Relaxed crystal structures

Ca2ScNi7P3 (I-4m2), relaxed in r2SCAN:
{"group": "I-4m2", "cell": {"a": 3.854, "c": 24.785}, "sites": [["Ca", "4e", 0, 0, 0.1641], ["Sc", "2a", 0, 0, 0], ["Ni", "2b", 0, 0, 0.5], ["Ni", "4e", 0, 0, 0.291], ["Ni", "4f", 0, 0.5, 0.0705], ["Ni", "4f", 0, 0.5, 0.5712], ["P", "2c", 0, 0.5, 0.25], ["P", "4e", 0, 0, 0.3814]]}

Sr2ZrPt7Ge3 (I-4m2), relaxed in r2SCAN:
{"group": "I-4m2", "cell": {"a": 4.119, "c": 29.263}, "sites": [["Sr", "4e", 0, 0, 0.1651], ["Zr", "2a", 0, 0, 0], ["Pt", "2b", 0, 0, 0.5], ["Pt", "4e", 0, 0, 0.2967], ["Pt", "4f", 0, 0.5, 0.0672], ["Pt", "4f", 0, 0.5, 0.5675], ["Ge", "2c", 0, 0.5, 0.25], ["Ge", "4e", 0, 0, 0.3828]]}

Sr2LuPt7P3 (I-4m2), relaxed in r2SCAN:
{"group": "I-4m2", "cell": {"a": 4.132, "c": 27.43}, "sites": [["Sr", "4e", 0, 0, 0.167], ["Lu", "2a", 0, 0, 0], ["Pt", "2b", 0, 0, 0.5], ["Pt", "4e", 0, 0, 0.2924], ["Pt", "4f", 0, 0.5, 0.0734], ["Pt", "4f", 0, 0.5, 0.5747], ["P", "2c", 0, 0.5, 0.25], ["P", "4e", 0, 0, 0.3782]]}
